Relaxed structures: Fm-3m Co(111) on Fm-3m Ag(111)

4 cells of Co(111) on 3 of Ag(111), with [1-10] along [1-21]; the film is strained by +0.9% and +0.9% in the plane and −1.1% along its normal. The learned potential PET-MAD placed the film on the substrate, for up to three pairs of terminations. DFT then relaxed up to 6 Å on each side of the interface, with the rest of the substrate held and the rest of the film rigid, and the same atoms of each slab alone.

The interface (Ag15Co24), relaxed in r2SCAN+rVV10:
39
Lattice="0 5.0002 0 -4.3303 -2.5001 0 0 0 35.84" pbc="T T F"
Ag -4.329 -0.834 7.047
Ag -2.886 1.666 7.047
Ag -1.442 4.166 7.047
Ag -2.886 -0.004 9.406
Ag -4.329 2.496 9.406
Ag -1.442 2.496 9.406
Ag -2.887 -1.667 11.755
Ag -1.443 0.833 11.755
Ag 0 3.334 11.755
Ag -2.877 1.658 14.1
Ag -0.001 1.674 14.102
Ag -1.454 4.158 14.098
Ag -4.328 2.491 16.391
Ag -2.878 -0.001 16.477
Ag -1.435 2.499 16.476
Co -2.111 -1.198 18.793
Co -4.286 0.057 18.793
Co -2.12 1.289 18.793
Co -4.272 -2.438 18.91
Co -3.552 -1.186 20.786
Co -1.403 0.048 20.786
Co -3.556 1.29 20.786
Co -1.397 2.547 20.76
Co -2.836 0.052 22.813
Co -0.672 1.302 22.801
Co -2.836 2.552 22.801
Co -0.672 3.8 22.8
Co -4.281 -2.451 24.808
Co -2.116 -1.201 24.808
Co -4.281 0.049 24.808
Co -2.116 1.3 24.808
Co -3.559 -1.201 26.809
Co -1.394 0.05 26.809
Co -3.559 1.3 26.809
Co -1.394 2.55 26.809
Co -2.838 0.049 28.81
Co -0.672 1.3 28.81
Co -2.838 2.55 28.81
Co -0.672 3.8 28.81

The strained slab of Fm-3m Co(111) alone (Co24), relaxed in r2SCAN+rVV10:
24
Lattice="0 5.0002 0 -4.3303 -2.5001 0 0 0 23.04" pbc="T T F"
Co -4.284 -2.455 6.558
Co -2.118 -1.206 6.558
Co -4.284 0.045 6.558
Co -2.118 1.295 6.558
Co -3.559 -1.202 8.486
Co -1.394 0.049 8.486
Co -3.559 1.299 8.486
Co -1.394 2.549 8.486
Co -2.835 0.054 10.516
Co -0.67 1.304 10.516
Co -2.835 2.554 10.516
Co -0.67 3.804 10.516
Co -4.278 -2.446 12.52
Co -2.113 -1.196 12.52
Co -4.278 0.054 12.52
Co -2.113 1.304 12.52
Co -3.556 -1.196 14.521
Co -1.391 0.054 14.521
Co -3.556 1.304 14.521
Co -1.391 2.554 14.521
Co -2.835 0.054 16.522
Co -0.669 1.304 16.522
Co -2.835 2.554 16.522
Co -0.669 3.804 16.522
